Relaxed crystal structures

ZrMnSi (Pnma), relaxed in r2SCAN:
{"group": "Pnma", "cell": {"a": 6.606, "b": 3.724, "c": 7.717}, "sites": [["Zr", "4c", 0.0299, 0.25, 0.1796], ["Mn", "4c", 0.1371, 0.25, 0.5632], ["Si", "4c", 0.2688, 0.25, 0.8783]]}

Ba2PaBi3 (Fddd), relaxed in r2SCAN:
{"group": "Fddd", "origin": 2, "cell": {"a": 9.766, "b": 13.722, "c": 28.822}, "sites": [["Ba", "16g", 0.125, 0.125, 0.0455], ["Ba", "16g", 0.125, 0.125, 0.3705], ["Pa", "16g", 0.125, 0.125, 0.541], ["Bi", "16e", 0.4151, 0.125, 0.125], ["Bi", "32h", 0.1064, 0.3562, 0.7154]]}

Ba2PaBi3 (C2/m), relaxed in r2SCAN:
{"group": "C2/m", "cell": {"a": 8.337, "b": 14.441, "c": 8.512, "beta": 109.21}, "sites": [["Pa", "4g", 0, 0.1682, 0], ["Ba", "2b", 0, 0.5, 0], ["Ba", "2c", 0, 0, 0.5], ["Ba", "4h", 0, 0.6584, 0.5], ["Bi", "4i", 0.2069, 0, 0.212], ["Bi", "8j", 0.2552, 0.3179, 0.2161]]}
